Relaxed surfaces of CaNi4O8 (R-3m)

Miller indices refer to the conventional cell with roughly a = 5.7 Å, c = 16.7 Å. A slab's termination, or an adsorbate's site, needn't be the most stable one. Unless it was free, the lattice is the bulk crystal's, which may come from another functional.

A (01-12) slab (6 Ca, 24 Ni and 48 O atoms), relaxed in r2SCAN+U with the first 26 atoms held:
78
Lattice="6.4687 0 0 0 11.3233 0 0 0 26.0723" pbc="T T F"
O 6.046 1.323 11.741
O 6.046 4.339 11.741
O 6.046 6.984 11.741
O 6.046 10.001 11.741
Ca 1.513 0 11.99
Ni 4.748 0 11.99
Ni 4.748 2.831 11.99
Ca 1.513 5.662 11.99
Ni 4.748 5.662 11.99
Ni 4.748 8.492 11.99
O 3.449 1.323 12.238
O 3.449 4.339 12.238
O 3.449 6.984 12.238
O 3.449 10.001 12.238
O 4.74 0 13.879
O 4.74 5.662 13.879
O 4.726 2.831 13.995
O 4.726 8.492 13.995
Ni 3.509 1.415 14.105
Ni 3.509 4.246 14.105
Ni 3.509 7.077 14.105
Ni 3.509 9.908 14.105
O 2.292 0 14.215
O 2.292 5.662 14.215
O 2.277 2.831 14.331
O 2.277 8.492 14.331
O 2.016 1.451 7.464
O 2.018 4.21 7.472
O 2.017 7.113 7.465
O 2.018 9.872 7.472
Ni 0.872 0.001 7.785
Ni 0.828 2.83 7.792
Ni 0.872 5.662 7.785
Ni 0.828 8.491 7.792
Ca 3.802 2.827 7.923
Ca 3.802 8.489 7.922
O 6.027 1.423 7.992
O 6.03 4.239 7.991
O 6.027 7.084 7.992
O 6.03 9.9 7.991
O 0.774 0 9.782
O 0.755 2.83 9.801
O 0.774 5.661 9.782
O 0.755 8.492 9.801
Ni 6.019 1.409 9.884
Ni 6.02 4.252 9.883
Ni 6.019 7.071 9.884
Ni 6.02 9.913 9.883
O 4.799 2.831 9.959
O 4.799 8.492 9.959
O 4.766 0 10.091
O 4.766 5.661 10.091
O 3.554 1.486 15.958
O 3.497 4.192 15.978
O 3.553 7.148 15.958
O 3.497 9.853 15.978
Ni 2.201 5.64 16.143
Ni 2.202 11.302 16.143
Ni 2.231 2.801 16.174
Ni 2.23 8.462 16.174
O 0.978 1.445 16.262
O 0.913 4.089 16.301
O 0.977 7.107 16.261
O 0.913 9.751 16.302
Ca 5.447 2.791 16.367
Ca 5.447 8.453 16.366
O 2.259 2.788 18.02
O 2.236 5.618 17.989
O 2.257 8.45 18.02
O 2.238 11.279 17.99
Ni 1.026 4.211 18.248
Ni 1.026 9.873 18.249
Ni 1.039 1.378 18.289
Ni 1.037 7.04 18.287
O 6.367 2.787 18.56
O 6.359 5.616 18.561
O 6.366 8.449 18.559
O 6.363 11.278 18.571

A (01-18) slab (12 Ca, 48 Ni and 96 O atoms, net moment 4 μB), relaxed in r2SCAN+U with the first 66 atoms held:
156
Lattice="11.3233 0 0 5.6617 14.2167 0 0 0 27.144" pbc="T T F"
O 4.339 7.611 11.36
O 6.984 7.611 11.36
O 10.001 7.611 11.36
O 12.646 7.611 11.36
O 2.831 3.041 11.522
O 8.492 3.041 11.522
O 5.662 3.121 11.607
O 11.323 3.121 11.607
Ni 2.831 6.42 11.933
Ni 5.662 6.42 11.933
Ni 8.492 6.42 11.933
Ni 11.323 6.42 11.933
Ca 8.492 13.528 11.933
Ca 14.154 13.528 11.933
O 5.662 9.718 12.26
O 11.323 9.718 12.26
O 8.492 9.798 12.344
O 14.154 9.798 12.344
O 4.339 5.228 12.506
O 6.984 5.228 12.506
O 10.001 5.228 12.506
O 12.646 5.228 12.506
Ni 4.246 8.674 12.896
Ni 7.077 8.674 12.896
Ni 9.908 8.674 12.896
Ni 12.739 8.674 12.896
O 7.17 12.121 13.285
O 9.815 12.121 13.285
O 12.831 12.121 13.285
O 15.477 12.121 13.285
O 5.662 7.55 13.447
O 11.323 7.55 13.447
O 8.492 7.631 13.532
O 14.154 7.631 13.532
Ca 5.662 3.821 13.858
Ca 11.323 3.821 13.858
Ni 5.662 10.929 13.858
Ni 8.492 10.929 13.858
Ni 11.323 10.929 13.858
Ni 14.154 10.929 13.858
O 2.831 0.011 14.185
O 8.492 0.011 14.185
O 5.662 0.091 14.27
O 11.323 0.091 14.27
O 4.154 9.738 14.431
O 7.17 9.738 14.431
O 9.815 9.738 14.431
O 12.831 9.738 14.431
Ni 7.077 13.184 14.821
Ni 9.908 13.184 14.821
Ni 12.739 13.184 14.821
Ni 15.57 13.184 14.821
O 1.323 2.413 15.211
O 4.339 2.413 15.211
O 6.984 2.413 15.211
O 10.001 2.413 15.211
O 8.492 12.06 15.373
O 14.154 12.06 15.373
O 5.662 12.14 15.457
O 11.323 12.14 15.457
Ni 2.831 1.222 15.784
Ni 5.662 1.222 15.784
Ni 8.492 1.222 15.784
Ni 11.323 1.222 15.784
Ca 8.492 8.33 15.784
Ca 14.154 8.33 15.784
O 7.086 12.708 7.72
O 9.897 12.707 7.717
O 12.754 12.675 7.73
O 15.555 12.676 7.733
Ni 5.664 11.572 8.249
Ni 11.32 11.573 8.244
Ca 2.831 4.355 8.269
Ni 8.491 11.54 8.285
Ni 14.154 11.501 8.287
O 2.829 0.792 8.548
O 5.691 0.717 8.592
O 8.493 0.714 8.595
O 11.292 0.723 8.6
O 4.294 10.391 8.664
O 7.053 10.42 8.667
O 9.93 10.421 8.663
O 12.689 10.391 8.661
Ni 7.066 13.867 9.141
Ni 9.918 13.866 9.139
Ni 12.741 13.828 9.175
Ni 15.566 13.829 9.179
O 1.485 3.113 9.418
O 4.176 3.112 9.417
O 7.091 2.984 9.497
O 9.898 2.98 9.498
O 5.685 12.849 9.838
O 11.299 12.848 9.834
O 14.154 12.775 9.823
O 8.492 12.852 9.801
Ni 2.831 1.927 10.019
Ca 5.693 9.22 10.008
Ca 11.287 9.228 10.007
Ni 5.678 1.887 10.09
Ni 8.492 1.868 10.052
Ni 11.307 1.887 10.093
O 2.83 5.214 10.304
O 8.492 5.164 10.348
O 5.654 5.29 10.413
O 11.331 5.292 10.414
O 1.472 0.838 10.646
O 4.186 0.835 10.644
O 7.177 0.734 10.697
O 9.807 0.735 10.701
Ni 4.257 4.173 10.978
Ni 7.092 4.154 10.961
Ni 9.892 4.154 10.959
Ni 12.728 4.173 10.977
O 2.81 4.549 16.129
O 5.61 4.578 16.106
O 8.479 4.577 16.115
O 11.344 4.565 16.117
O 4.324 0.046 16.322
O 6.998 0.03 16.331
O 6.981 14.211 16.399
O 15.685 14.2 16.4
Ni 1.401 3.483 16.738
Ni 4.243 3.488 16.727
Ni 7.068 3.525 16.737
Ni 9.88 3.523 16.744
O 7.144 6.912 16.836
O 9.793 6.892 16.84
O 4.146 6.836 16.88
O 12.771 6.814 16.875
Ca 12.372 10.846 17.045
O 5.645 2.382 17.297
O 11.321 2.354 17.298
O 2.821 2.434 17.422
O 8.477 2.511 17.353
Ni 5.636 5.859 17.54
Ca 5.743 12.656 17.488
Ni 2.804 5.788 17.578
Ni 8.459 5.831 17.552
Ni 11.284 5.825 17.552
O 14.001 9.329 17.855
O 8.455 9.237 17.983
O 11.281 9.286 18.057
O 4.155 4.616 18.241
O 7.058 4.742 18.163
O 9.86 4.718 18.169
O 5.601 9.37 18.173
O 12.801 4.59 18.252
Ni 9.849 8.122 18.449
Ni 12.659 8.113 18.443
Ni 4.214 8.199 18.435
Ni 7.024 8.164 18.446
O 2.788 6.993 18.99
O 8.445 6.991 18.987
O 11.274 7 19.008
O 5.602 7.071 18.985
Ca 2.85 3.402 19.399
